Relaxed surfaces of Tb2NiIr (Pmc21)

Miller indices refer to the conventional cell with roughly a = 4.1 Å, b = 5.6 Å, c = 7.3 Å. A slab's termination, or an adsorbate's site, needn't be the most stable one. Unless it was free, the lattice is the bulk crystal's, which may come from another functional.

A (011) slab with N added as an adsorbate (Ir8NNi8Tb16), relaxed in RPBE with the first 18 atoms held:
33
Lattice="8.3664 0 0 0 9.2934 0 0 0 23.9085" pbc="T T F"
Tb 0 5.59 6.637
Tb 4.183 5.59 6.637
Tb 0 1.914 7.601
Tb 4.183 1.914 7.601
Ir 2.092 4.124 7.742
Ir 6.275 4.124 7.742
Ni 0 8.218 8.157
Ni 4.183 8.218 8.157
Ir 2.092 0.289 8.859
Ir 6.275 0.289 8.859
Ni 0 4.521 9.222
Ni 4.183 4.521 9.222
Tb 2.092 6.609 9.348
Tb 6.275 6.609 9.348
Tb 2.092 2.831 10.482
Tb 6.275 2.831 10.482
Tb 0 9.153 10.927
Tb 4.183 9.153 10.927
Tb 4.183 5.323 12.004
Tb 0 5.366 12.027
Ir 2.172 7.418 12.227
Ir 6.194 7.418 12.227
Ni 0 2.365 12.745
Ni 4.183 2.423 12.661
Ir 2.099 3.693 13.197
Ir 6.267 3.693 13.197
N 0 0.544 13.338
Ni 0 7.869 13.649
Ni 4.183 7.778 13.725
Tb 2.15 0.655 13.887
Tb 6.217 0.656 13.887
Tb 2.055 6.122 14.68
Tb 6.311 6.122 14.68

A (011) slab with N added as an adsorbate (Ir8NNi8Tb16), relaxed in RPBE with the first 18 atoms held:
33
Lattice="8.3664 0 0 0 9.2934 0 0 0 23.9085" pbc="T T F"
Tb 0 5.59 6.637
Tb 4.183 5.59 6.637
Tb 0 1.914 7.601
Tb 4.183 1.914 7.601
Ir 2.092 4.124 7.742
Ir 6.275 4.124 7.742
Ni 0 8.218 8.157
Ni 4.183 8.218 8.157
Ir 2.092 0.289 8.859
Ir 6.275 0.289 8.859
Ni 0 4.521 9.222
Ni 4.183 4.521 9.222
Tb 2.092 6.609 9.348
Tb 6.275 6.609 9.348
Tb 2.092 2.831 10.482
Tb 6.275 2.831 10.482
Tb 0 9.153 10.927
Tb 4.183 9.153 10.927
Tb 0 5.339 12.036
Ir 2.043 7.542 12.228
Ir 6.323 7.542 12.228
Tb 4.183 5.374 12.264
Ni 0 2.277 12.612
Ni 4.183 2.379 12.664
Ir 2.024 3.573 13.21
Ir 6.342 3.573 13.21
Ni 0 7.886 13.676
Ni 4.183 8.057 13.709
Tb 2.093 0.681 13.863
Tb 6.273 0.681 13.863
N 4.183 6.389 14.585
Tb 2.063 6.055 14.793
Tb 6.303 6.055 14.793
